Relaxed surfaces of KIr2As2 (I4/mmm)

Miller indices refer to the conventional cell with roughly a = 4.0 Å, c = 13.0 Å. A slab's termination, or an adsorbate's site, needn't be the most stable one. Unless it was free, the lattice is the bulk crystal's, which may come from another functional.

A (001) slab with C added as an adsorbate (16 As, 1 C, 16 Ir and 8 K atoms), relaxed in r2SCAN with the first 22 atoms held:
41
Lattice="5.69 5.69 0 -5.69 5.69 0 0 0 28.9373" pbc="T T F"
K 0 0 6.877
K 0 5.69 6.877
As 0 2.845 8.464
As -2.845 5.69 8.464
As 2.845 5.69 8.464
As 0 8.535 8.464
Ir -1.423 1.423 9.859
Ir 1.423 1.423 9.859
Ir -4.267 4.267 9.859
Ir -1.423 4.267 9.859
Ir 1.423 4.267 9.859
Ir 4.267 4.267 9.859
Ir -1.423 7.113 9.859
Ir 1.423 7.113 9.859
As 0 0 11.242
As -2.845 2.845 11.241
As 2.845 2.845 11.241
As 0 5.69 11.242
K 0 2.845 13.219
K -2.845 5.69 13.219
K 2.845 5.69 13.219
K 0 8.535 13.219
As 0 0.035 15.121
As -2.83 8.503 15.138
As 2.83 8.503 15.138
As 0 5.738 15.228
Ir -1.449 4.269 16.525
Ir 1.449 4.269 16.525
Ir -4.262 7.105 16.524
Ir 4.262 7.105 16.524
Ir -1.37 9.923 16.549
Ir 1.37 9.923 16.549
Ir -1.401 7.164 16.696
Ir 1.401 7.164 16.696
C 0 8.714 17.413
As 0 2.844 17.905
As -2.892 5.662 17.945
As 2.892 5.662 17.945
As 0 7.426 18.879
K -2.804 2.903 19.563
K 2.804 2.903 19.563

A (001) slab with CH3 added as an adsorbate (16 As, 1 C, 3 H, 16 Ir and 8 K atoms), relaxed in r2SCAN with the first 22 atoms held:
44
Lattice="5.69 5.69 0 -5.69 5.69 0 0 0 28.9373" pbc="T T F"
K 0 0 6.877
K 0 5.69 6.877
As 0 2.845 8.464
As -2.845 5.69 8.464
As 2.845 5.69 8.464
As 0 8.535 8.464
Ir -1.423 1.423 9.859
Ir 1.423 1.423 9.859
Ir -4.267 4.267 9.859
Ir -1.423 4.267 9.859
Ir 1.423 4.267 9.859
Ir 4.267 4.267 9.859
Ir -1.423 7.113 9.859
Ir 1.423 7.113 9.859
As 0 0 11.242
As -2.845 2.845 11.241
As 2.845 2.845 11.241
As 0 5.69 11.242
K 0 2.845 13.219
K -2.845 5.69 13.219
K 2.845 5.69 13.219
K 0 8.535 13.219
As 0 5.717 15.18
As -2.821 8.535 15.172
As 2.823 8.535 15.175
As 0 11.353 15.18
Ir -1.428 4.273 16.528
Ir 1.429 4.273 16.525
Ir -4.261 7.107 16.525
Ir 4.262 7.107 16.528
Ir -1.418 7.12 16.582
Ir 1.42 7.119 16.583
Ir -1.418 9.95 16.582
Ir 1.42 9.951 16.584
As 0.003 2.845 17.887
As -2.845 5.693 17.948
As 2.845 5.687 17.948
As 0 8.535 17.993
K -2.421 2.847 19.923
K 2.383 2.845 19.991
C -0.071 2.851 21.531
H -0.691 1.963 21.744
H -0.689 3.742 21.736
H 0.676 2.854 22.341

A (001) slab with CH3 added as an adsorbate (16 As, 1 C, 3 H, 16 Ir and 8 K atoms), relaxed in r2SCAN with the first 22 atoms held:
44
Lattice="5.69 5.69 0 -5.69 5.69 0 0 0 28.9373" pbc="T T F"
K 0 0 6.877
K 0 5.69 6.877
As 0 2.845 8.464
As -2.845 5.69 8.464
As 2.845 5.69 8.464
As 0 8.535 8.464
Ir -1.423 1.423 9.859
Ir 1.423 1.423 9.859
Ir -4.267 4.267 9.859
Ir -1.423 4.267 9.859
Ir 1.423 4.267 9.859
Ir 4.267 4.267 9.859
Ir -1.423 7.113 9.859
Ir 1.423 7.113 9.859
As 0 0 11.242
As -2.845 2.845 11.241
As 2.845 2.845 11.241
As 0 5.69 11.242
K 0 2.845 13.219
K -2.845 5.69 13.219
K 2.845 5.69 13.219
K 0 8.535 13.219
As -0.002 5.709 15.181
As -2.828 8.535 15.173
As 2.83 8.535 15.176
As -0.002 11.361 15.181
Ir -1.425 4.269 16.539
Ir 1.426 4.271 16.532
Ir -4.264 7.11 16.532
Ir 4.265 7.112 16.539
Ir -1.42 7.119 16.576
Ir 1.421 7.118 16.577
Ir -1.419 9.952 16.576
Ir 1.421 9.953 16.577
As 0.01 2.845 17.914
As -2.846 5.695 17.946
As 2.844 5.685 17.946
As -0.002 8.535 17.981
K -2.636 2.853 19.84
K 2.589 2.847 19.953
H -0.536 1.949 21.138
H -0.535 3.76 21.129
C 0.056 2.855 21.328
H 0.311 2.86 22.394

A (001) slab (16 As, 16 Ir and 8 K atoms), relaxed in r2SCAN with the first 22 atoms held:
40
Lattice="5.69 5.69 0 -5.69 5.69 0 0 0 28.9373" pbc="T T F"
K 0 0 6.877
K 0 5.69 6.877
As 0 2.845 8.464
As -2.845 5.69 8.464
As 2.845 5.69 8.464
As 0 8.535 8.464
Ir -1.423 1.423 9.859
Ir 1.423 1.423 9.859
Ir -4.267 4.267 9.859
Ir -1.423 4.267 9.859
Ir 1.423 4.267 9.859
Ir 4.267 4.267 9.859
Ir -1.423 7.113 9.859
Ir 1.423 7.113 9.859
As 0 0 11.242
As -2.845 2.845 11.241
As 2.845 2.845 11.241
As 0 5.69 11.242
K 0 2.845 13.219
K -2.845 5.69 13.219
K 2.845 5.69 13.219
K 0 8.535 13.219
As 0 0.002 15.176
As -2.844 2.845 15.176
As 2.843 2.845 15.176
As 0 5.688 15.176
Ir -1.422 1.422 16.56
Ir 1.421 1.422 16.56
Ir -4.268 4.268 16.557
Ir -1.422 4.268 16.56
Ir 1.421 4.268 16.56
Ir 4.268 4.268 16.557
Ir -1.422 7.112 16.557
Ir 1.422 7.112 16.557
As 0 8.535 17.95
As -0.001 2.845 17.957
As -2.845 5.69 17.954
As 2.845 5.69 17.954
K -2.841 8.535 19.533
K 2.84 8.535 19.532
